Relaxed structures from a DFT study of interstitial Ta at the Frank partial of interstitial type in Si (Fd-3m)

They can include metastable forms and reference structures, such as a clean host or a free molecule. Learned potentials proposed many of the starting structures, and made any amorphous part.

The defect in the dipole's cell (Si624Ta, net moment 1 μB), relaxed in r2SCAN:
625
Lattice="20.0514 -20.3168 -0.0005 20.2121 20.3168 -0.0013 0 0 15.3992" pbc="T T T"
Si 25.351 -12.404 0.012
Si 25.372 -10.064 0.042
Si 18.655 -9.758 0.015
Si 14.124 -9.159 0.005
Si 20.907 -9.004 0.03
Si 14.145 -6.768 0.039
Si 23.302 5.959 0.031
Si 18.802 9.018 0.027
Si 21.045 9.782 0.005
Si 14.333 10.029 0.047
Si 14.354 12.37 0.017
Si 27.657 -9.549 0.081
Si 27.669 -7.173 0.087
Si 29.962 -6.717 0.071
Si 20.945 -6.649 0.061
Si 23.229 -5.952 0.073
Si 16.381 -5.9 0.058
Si 29.981 -4.381 0.096
Si 23.295 -3.565 0.099
Si 16.395 -3.521 0.103
Si 11.809 -2.81 0.113
Si 25.597 -2.834 0.114
Si 18.672 -2.739 0.104
Si 20.931 0.392 0.123
Si 21.008 2.765 0.088
Si 27.762 3.132 0.086
Si 16.449 3.595 0.117
Si 23.27 3.58 0.066
Si 16.497 5.969 0.082
Si 9.778 6.547 0.118
Si 18.772 6.668 0.058
Si 12.048 7.111 0.101
Si 12.052 9.485 0.082
Si 18.68 -0.366 0.15
Si 25.448 -0.383 0.18
Si 14.165 2.88 0.15
Si 9.754 4.153 0.166
Si 14.178 0.463 0.263
Si 11.917 -0.299 0.419
Si 27.456 0.819 0.685
Si 8.3 -1.332 1.476
Si 6.013 -1.131 1.604
Ta 29.19 -0.668 1.672
Si 5.946 1.128 1.66
Si 33.529 1.094 1.727
Si 31.196 1.285 1.653
Si 22.088 18.357 1.745
Si 19.726 -19.147 1.775
Si 6.392 -4.753 1.843
Si 8.511 -3.626 1.84
Si 35.846 -1.958 1.793
Si 33.722 -1.161 1.757
Si 3.835 1.958 1.752
Si 37.785 1.974 1.769
Si 22.134 16.017 1.841
Si 19.94 19.161 1.773
Si 24.11 -16.061 1.875
Si 17.548 -16 1.858
Si 19.744 -15.203 1.868
Si 26.439 -13.258 1.936
Si 13.067 -13.214 1.88
Si 19.75 -12.871 1.902
Si 15.256 -12.237 1.898
Si 21.986 -12.142 1.917
Si 15.277 -9.876 1.927
Si 10.817 -9.547 1.894
Si 17.508 -9.019 1.943
Si 10.864 -7.174 1.887
Si 33.353 -4.78 1.912
Si 35.636 -4.265 1.883
Si 31.141 3.64 1.857
Si 6.355 4.736 1.896
Si 33.281 4.766 1.857
Si 26.641 6.279 1.927
Si 28.831 7.285 1.887
Si 22.192 9.054 1.935
Si 28.888 9.647 1.888
Si 24.415 9.926 1.917
Si 17.716 12.146 1.918
Si 24.43 12.277 1.886
Si 19.945 12.888 1.897
Si 13.272 13.215 1.945
Si 26.619 13.241 1.866
Si 19.943 15.218 1.862
Si 28.746 -10.46 2.012
Si 22.019 -9.805 1.951
Si 24.296 -9.178 1.967
Si 31.028 -7.566 2.019
Si 24.337 -6.81 1.99
Si 17.533 -6.657 1.978
Si 26.619 -6.19 2.005
Si 12.99 -6.024 1.968
Si 19.798 -5.879 1.988
Si 26.722 -3.772 2.006
Si 12.978 -3.591 2.029
Si 19.837 -3.516 2.022
Si 29.052 -3.256 1.969
Si 22.128 -2.774 2.024
Si 15.241 -2.739 2.037
Si 22.041 -0.397 2.047
Si 24.253 0.414 2.048
Si 17.591 2.795 2.045
Si 24.414 2.828 1.997
Si 19.873 3.537 2.021
Si 26.592 3.925 1.963
Si 19.911 5.9 1.987
Si 13.113 6.185 2.031
Si 22.166 6.695 1.967
Si 15.392 6.81 2.005
Si 8.693 7.481 2.028
Si 15.419 9.171 1.975
Si 17.691 9.811 1.951
Si 10.972 10.388 2.014
Si 17.57 0.42 2.1
Si 10.79 3.148 2.126
Si 13.071 3.783 2.067
Si 15.308 -0.346 2.162
Si 10.877 0.714 2.422
Si 27.451 0.899 3.165
Si 8.823 -0.062 3.339
Si 5.032 -1.918 3.55
Si 7.144 1.597 3.58
Si 34.608 1.92 3.619
Si 20.742 -18.341 3.701
Si 32.6 -1.653 3.713
Si 2.878 -1.151 3.661
Si 36.854 -1.149 3.706
Si 30.95 0.023 3.65
Si 2.831 1.16 3.676
Si 36.776 1.164 3.68
Si 18.939 18.354 3.704
Si 20.821 -16 3.788
Si 23.039 -15.262 3.802
Si 16.45 -15.233 3.785
Si 16.426 -12.908 3.818
Si 23.075 -12.949 3.839
Si 18.642 -12.096 3.83
Si 11.964 -10.209 3.82
Si 7.577 -7.677 3.801
Si 9.716 -6.526 3.805
Si 5.187 -4.206 3.76
Si 9.734 -4.139 3.789
Si 32.271 -3.938 3.844
Si 27.798 3.16 3.819
Si 7.438 3.88 3.818
Si 34.491 4.219 3.773
Si 29.963 4.254 3.788
Si 29.988 6.626 3.804
Si 32.129 7.748 3.806
Si 27.741 10.281 3.822
Si 21.056 12.122 3.825
Si 16.627 12.945 3.841
Si 23.264 12.94 3.81
Si 16.658 15.259 3.808
Si 23.229 15.258 3.772
Si 18.867 16.011 3.784
Si 25.355 -12.395 3.86
Si 25.378 -10.052 3.89
Si 18.66 -9.752 3.864
Si 27.663 -9.529 3.929
Si 14.127 -9.155 3.855
Si 20.912 -8.998 3.878
Si 27.674 -7.146 3.931
Si 14.148 -6.765 3.889
Si 20.954 -6.642 3.908
Si 16.385 -5.897 3.907
Si 23.241 -5.943 3.916
Si 23.321 -3.553 3.936
Si 25.637 -2.818 3.924
Si 25.51 -0.359 3.896
Si 21.025 2.762 3.95
Si 23.29 3.573 3.936
Si 16.498 5.969 3.933
Si 23.314 5.952 3.899
Si 18.773 6.669 3.912
Si 25.528 6.877 3.901
Si 18.803 9.019 3.879
Si 25.563 9.25 3.862
Si 12.051 9.485 3.938
Si 21.046 9.783 3.86
Si 14.332 10.029 3.899
Si 14.354 12.37 3.871
Si 29.952 -6.617 3.952
Si 29.962 -4.238 3.954
Si 16.401 -3.518 3.952
Si 11.809 -2.811 3.965
Si 18.683 -2.736 3.953
Si 18.714 -0.364 4.019
Si 20.983 0.389 4.004
Si 14.166 2.881 4.001
Si 16.451 3.595 3.97
Si 9.753 4.154 4.017
Si 9.777 6.548 3.968
Si 12.046 7.112 3.954
Si 14.178 0.463 4.115
Si 28.778 -0.732 4.171
Si 11.915 -0.299 4.271
Si 8.296 -1.331 5.326
Si 6.008 -1.13 5.453
Si 5.94 1.13 5.51
Si 31.469 1.394 5.505
Si 19.726 -19.143 5.622
Si 35.899 -1.969 5.644
Si 33.801 -1.134 5.617
Si 33.737 1.133 5.577
Si 3.828 1.959 5.602
Si 37.786 1.978 5.618
Si 22.086 18.362 5.597
Si 19.939 19.164 5.627
Si 24.109 -16.059 5.724
Si 17.545 -15.997 5.707
Si 19.742 -15.203 5.716
Si 13.082 -13.197 5.73
Si 15.266 -12.225 5.747
Si 10.816 -9.563 5.747
Si 10.865 -7.185 5.739
Si 6.391 -4.75 5.695
Si 35.645 -4.266 5.735
Si 8.51 -3.624 5.691
Si 31.171 3.691 5.703
Si 6.354 4.739 5.745
Si 33.3 4.794 5.707
Si 28.837 7.24 5.748
Si 28.889 9.616 5.746
Si 24.429 12.282 5.744
Si 19.944 12.889 5.746
Si 26.618 13.243 5.721
Si 19.945 15.22 5.711
Si 22.133 16.023 5.69
Si 26.439 -13.255 5.785
Si 19.75 -12.872 5.752
Si 21.986 -12.143 5.766
Si 15.283 -9.867 5.777
Si 22.017 -9.807 5.8
Si 24.294 -9.181 5.816
Si 17.513 -9.012 5.792
Si 24.327 -6.816 5.841
Si 17.54 -6.65 5.826
Si 12.99 -6.029 5.818
Si 19.807 -5.873 5.836
Si 33.357 -4.772 5.767
Si 19.914 5.897 5.839
Si 26.706 6.1 5.809
Si 22.17 6.69 5.825
Si 22.193 9.051 5.79
Si 15.419 9.17 5.824
Si 17.689 9.812 5.8
Si 24.412 9.933 5.784
Si 17.716 12.147 5.768
Si 13.273 13.222 5.798
Si 28.745 -10.452 5.859
Si 31.025 -7.542 5.87
Si 26.608 -6.199 5.856
Si 26.658 -3.782 5.883
Si 12.979 -3.594 5.878
Si 19.852 -3.508 5.867
Si 22.152 -2.774 5.867
Si 15.243 -2.741 5.885
Si 22.193 -0.396 5.902
Si 24.481 0.393 5.915
Si 17.596 2.793 5.896
Si 24.469 2.789 5.854
Si 19.88 3.534 5.875
Si 26.712 3.667 5.857
Si 13.07 3.781 5.916
Si 13.112 6.181 5.88
Si 15.39 6.81 5.855
Si 8.693 7.487 5.876
Si 10.969 10.405 5.862
Si 28.977 -3.337 6.014
Si 15.311 -0.348 6.011
Si 17.576 0.417 5.951
Si 10.788 3.148 5.975
Si 10.873 0.713 6.271
Si 29.008 -0.984 6.492
Si 8.819 -0.06 7.189
Si 30.962 0.033 7.33
Si 5.03 -1.914 7.401
Si 7.138 1.598 7.43
Si 32.618 -1.626 7.534
Si 2.876 -1.148 7.513
Si 2.823 1.163 7.528
Si 34.68 1.939 7.513
Si 20.732 -18.341 7.558
Si 20.817 -15.999 7.638
Si 16.454 -15.227 7.638
Si 5.184 -4.201 7.609
Si 9.734 -4.142 7.638
Si 36.865 -1.149 7.572
Si 36.826 1.165 7.559
Si 34.496 4.232 7.632
Si 27.79 12.631 7.648
Si 23.226 15.266 7.621
Si 18.872 16.012 7.634
Si 18.947 18.354 7.565
Si 23.037 -15.263 7.652
Si 23.073 -12.95 7.689
Si 16.429 -12.905 7.67
Si 25.354 -12.396 7.71
Si 18.643 -12.097 7.681
Si 11.961 -10.228 7.672
Si 25.376 -10.054 7.741
Si 18.656 -9.756 7.715
Si 14.124 -9.163 7.705
Si 20.906 -9.008 7.728
Si 14.148 -6.77 7.738
Si 9.716 -6.531 7.654
Si 32.28 -3.915 7.691
Si 7.436 3.881 7.667
Si 29.959 4.174 7.658
Si 23.329 5.928 7.746
Si 29.984 6.567 7.663
Si 25.558 6.816 7.736
Si 32.123 7.723 7.659
Si 18.801 9.019 7.727
Si 25.578 9.209 7.7
Si 21.042 9.785 7.708
Si 14.332 10.029 7.747
Si 27.743 10.267 7.672
Si 21.054 12.124 7.674
Si 14.355 12.369 7.72
Si 16.628 12.944 7.692
Si 23.258 12.95 7.659
Si 16.665 15.257 7.659
Si 27.662 -9.531 7.779
Si 27.67 -7.147 7.787
Si 20.94 -6.656 7.76
Si 29.957 -6.651 7.833
Si 23.221 -5.969 7.771
Si 16.386 -5.899 7.756
Si 23.271 -3.591 7.801
Si 16.405 -3.519 7.799
Si 25.561 -2.889 7.821
Si 11.809 -2.813 7.814
Si 18.689 -2.738 7.798
Si 21.031 0.38 7.832
Si 21.045 2.754 7.795
Si 27.902 2.821 7.776
Si 14.165 2.877 7.848
Si 23.319 3.546 7.785
Si 16.449 3.594 7.816
Si 16.496 5.967 7.781
Si 9.775 6.549 7.816
Si 18.77 6.669 7.759
Si 12.045 7.111 7.799
Si 12.051 9.484 7.78
Si 29.985 -4.283 7.908
Si 25.552 -0.463 7.899
Si 18.743 -0.367 7.852
Si 9.751 4.155 7.865
Si 14.176 0.46 7.961
Si 11.914 -0.301 8.118
Si 27.812 0.273 8.128
Si 8.295 -1.331 9.174
Si 6.008 -1.129 9.303
Si 31.4 1.324 9.306
Si 5.935 1.13 9.361
Si 33.684 1.129 9.402
Si 19.733 -19.142 9.494
Si 6.389 -4.75 9.542
Si 8.509 -3.625 9.538
Si 35.877 -1.966 9.499
Si 33.774 -1.133 9.466
Si 3.822 1.958 9.456
Si 37.797 1.979 9.501
Si 22.132 16.028 9.54
Si 22.089 18.366 9.452
Si 19.943 19.165 9.487
Si 24.107 -16.061 9.574
Si 17.545 -15.995 9.561
Si 19.742 -15.203 9.569
Si 26.437 -13.257 9.635
Si 13.076 -13.212 9.583
Si 19.749 -12.873 9.603
Si 15.26 -12.234 9.599
Si 21.985 -12.145 9.617
Si 15.278 -9.875 9.628
Si 10.815 -9.57 9.596
Si 17.508 -9.019 9.643
Si 10.865 -7.19 9.587
Si 33.366 -4.77 9.607
Si 35.651 -4.267 9.583
Si 31.174 3.636 9.565
Si 6.352 4.736 9.595
Si 33.292 4.775 9.568
Si 28.838 7.217 9.598
Si 22.192 9.048 9.63
Si 28.891 9.6 9.593
Si 17.688 9.812 9.648
Si 24.413 9.926 9.608
Si 17.717 12.146 9.617
Si 24.429 12.278 9.58
Si 19.943 12.891 9.595
Si 13.274 13.221 9.644
Si 26.616 13.243 9.564
Si 19.946 15.221 9.562
Si 28.745 -10.457 9.709
Si 22.014 -9.81 9.651
Si 24.291 -9.187 9.669
Si 31.035 -7.581 9.726
Si 24.321 -6.823 9.696
Si 17.533 -6.657 9.678
Si 26.604 -6.213 9.717
Si 12.99 -6.031 9.666
Si 19.797 -5.882 9.689
Si 26.642 -3.803 9.748
Si 12.98 -3.596 9.726
Si 19.834 -3.518 9.723
Si 22.125 -2.788 9.732
Si 15.244 -2.742 9.732
Si 17.596 2.791 9.739
Si 24.472 2.753 9.714
Si 19.88 3.531 9.712
Si 26.738 3.59 9.716
Si 19.913 5.895 9.681
Si 26.72 6.049 9.656
Si 13.112 6.178 9.724
Si 22.17 6.687 9.66
Si 15.389 6.808 9.702
Si 8.691 7.482 9.726
Si 15.419 9.168 9.671
Si 10.974 10.377 9.713
Si 28.927 -3.197 9.828
Si 22.149 -0.41 9.776
Si 17.583 0.416 9.783
Si 24.42 0.354 9.812
Si 10.787 3.147 9.823
Si 13.069 3.778 9.762
Si 15.315 -0.349 9.851
Si 10.872 0.713 10.117
Si 28.799 -0.753 10.241
Si 8.82 -0.061 11.036
Si 30.842 0.025 11.15
Si 5.034 -1.914 11.253
Si 7.141 1.597 11.277
Si 20.736 -18.341 11.424
Si 32.534 -1.625 11.353
Si 36.852 -1.15 11.422
Si 2.879 -1.149 11.368
Si 2.827 1.161 11.388
Si 36.77 1.163 11.414
Si 34.603 1.918 11.367
Si 18.938 18.354 11.417
Si 20.819 -16 11.49
Si 23.037 -15.264 11.503
Si 16.447 -15.235 11.493
Si 23.073 -12.952 11.54
Si 16.423 -12.912 11.521
Si 18.637 -12.103 11.532
Si 11.96 -10.231 11.522
Si 9.715 -6.53 11.5
Si 5.184 -4.202 11.457
Si 9.735 -4.141 11.484
Si 32.278 -3.923 11.523
Si 7.437 3.879 11.516
Si 29.945 4.15 11.511
Si 34.489 4.218 11.49
Si 29.986 6.552 11.515
Si 25.542 6.838 11.547
Si 32.119 7.718 11.509
Si 25.57 9.223 11.527
Si 27.74 10.272 11.51
Si 21.053 12.124 11.52
Si 27.79 12.634 11.491
Si 16.631 12.942 11.541
Si 23.257 12.951 11.497
Si 16.666 15.256 11.508
Si 23.226 15.266 11.467
Si 18.873 16.011 11.485
Si 25.353 -12.399 11.561
Si 25.375 -10.058 11.592
Si 18.652 -9.762 11.565
Si 27.662 -9.54 11.632
Si 14.122 -9.165 11.555
Si 20.902 -9.013 11.579
Si 27.668 -7.159 11.64
Si 14.145 -6.773 11.589
Si 20.934 -6.662 11.612
Si 29.947 -6.64 11.638
Si 23.214 -5.976 11.626
Si 16.381 -5.902 11.607
Si 21.025 2.756 11.638
Si 23.295 3.554 11.616
Si 23.317 5.935 11.584
Si 16.495 5.967 11.628
Si 18.769 6.669 11.602
Si 12.049 7.097 11.648
Si 18.8 9.019 11.574
Si 12.058 9.464 11.627
Si 21.041 9.785 11.55
Si 14.334 10.025 11.595
Si 14.36 12.365 11.564
Si 29.977 -4.26 11.675
Si 23.261 -3.599 11.66
Si 16.396 -3.522 11.651
Si 25.55 -2.898 11.688
Si 11.809 -2.813 11.661
Si 18.675 -2.741 11.652
Si 18.709 -0.369 11.702
Si 20.978 0.382 11.681
Si 27.876 2.801 11.692
Si 14.164 2.879 11.695
Si 16.448 3.594 11.661
Si 9.752 4.152 11.715
Si 9.776 6.545 11.666
Si 25.507 -0.473 11.793
Si 14.176 0.461 11.803
Si 11.915 -0.3 11.963
Si 27.757 0.225 12.175
Si 8.301 -1.33 13.023
Si 6.014 -1.131 13.154
Si 5.947 1.129 13.212
Si 31.267 1.285 13.174
Si 19.708 -19.145 13.344
Si 35.838 -1.962 13.335
Si 33.718 -1.148 13.286
Si 33.577 1.114 13.261
Si 3.837 1.958 13.305
Si 22.087 18.36 13.303
Si 19.939 19.162 13.336
Si 24.109 -16.06 13.425
Si 17.545 -16.001 13.411
Si 19.741 -15.206 13.419
Si 13.07 -13.218 13.434
Si 15.255 -12.237 13.449
Si 10.813 -9.562 13.442
Si 10.863 -7.184 13.435
Si 33.363 -4.78 13.446
Si 6.391 -4.749 13.389
Si 35.645 -4.268 13.427
Si 8.512 -3.624 13.386
Si 37.761 1.972 13.351
Si 31.15 3.624 13.427
Si 6.354 4.735 13.446
Si 33.279 4.765 13.42
Si 28.833 7.24 13.434
Si 28.887 9.617 13.435
Si 24.404 9.943 13.44
Si 24.425 12.289 13.42
Si 19.945 12.888 13.446
Si 26.617 13.246 13.409
Si 19.944 15.218 13.414
Si 22.134 16.02 13.392
Si 26.438 -13.259 13.485
Si 19.747 -12.875 13.453
Si 21.983 -12.147 13.468
Si 15.276 -9.877 13.478
Si 22.014 -9.811 13.501
Si 24.291 -9.187 13.519
Si 17.506 -9.021 13.493
Si 31.034 -7.589 13.536
Si 24.325 -6.822 13.547
Si 17.53 -6.658 13.528
Si 12.988 -6.029 13.516
Si 19.794 -5.882 13.54
Si 26.653 3.724 13.507
Si 19.906 5.9 13.528
Si 26.682 6.136 13.477
Si 22.16 6.695 13.501
Si 22.188 9.055 13.475
Si 15.42 9.169 13.523
Si 17.69 9.81 13.5
Si 10.975 10.371 13.544
Si 17.717 12.145 13.469
Si 13.274 13.213 13.484
Si 28.746 -10.464 13.559
Si 26.609 -6.213 13.569
Si 26.678 -3.801 13.592
Si 12.977 -3.595 13.577
Si 19.828 -3.518 13.575
Si 29.005 -3.291 13.633
Si 22.116 -2.782 13.584
Si 15.239 -2.742 13.584
Si 22.087 -0.403 13.619
Si 17.557 0.418 13.632
Si 24.328 0.388 13.637
Si 17.586 2.794 13.588
Si 24.427 2.789 13.552
Si 19.868 3.537 13.558
Si 13.071 3.779 13.615
Si 13.114 6.179 13.58
Si 15.391 6.808 13.553
Si 8.692 7.478 13.576
Si 15.299 -0.348 13.701
Si 10.789 3.147 13.674
Si 10.878 0.712 13.968
Si 28.758 -1.009 14.387
Si 8.826 -0.064 14.888
Si 30.858 -0.08 15.045
Si 5.037 -1.919 15.101
Si 7.149 1.597 15.129
Si 32.563 -1.686 15.224
Si 2.884 -1.152 15.213
Si 2.833 1.159 15.228
Si 34.541 1.905 15.217
Si 20.744 -18.342 15.257
Si 20.82 -16.002 15.339
Si 16.447 -15.239 15.339
Si 7.576 -7.674 15.34
Si 9.715 -6.524 15.349
Si 5.188 -4.206 15.308
Si 9.734 -4.138 15.335
Si 36.828 -1.153 15.26
Si 36.726 1.16 15.264
Si 34.487 4.21 15.333
Si 23.23 15.257 15.32
Si 18.866 16.011 15.335
Si 18.92 18.355 15.259
Si 23.037 -15.265 15.353
Si 23.071 -12.953 15.389
Si 16.421 -12.914 15.37
Si 18.637 -12.101 15.381
Si 11.962 -10.214 15.371
Si 32.269 -3.976 15.371
Si 7.439 3.88 15.367
Si 29.94 4.231 15.353
Si 29.986 6.611 15.361
Si 25.509 6.903 15.378
Si 32.124 7.741 15.357
Si 25.554 9.268 15.366
Si 27.738 10.285 15.356
Si 21.056 12.121 15.373
Si 16.626 12.945 15.391
Si 23.264 12.939 15.353
Si 16.657 15.26 15.358
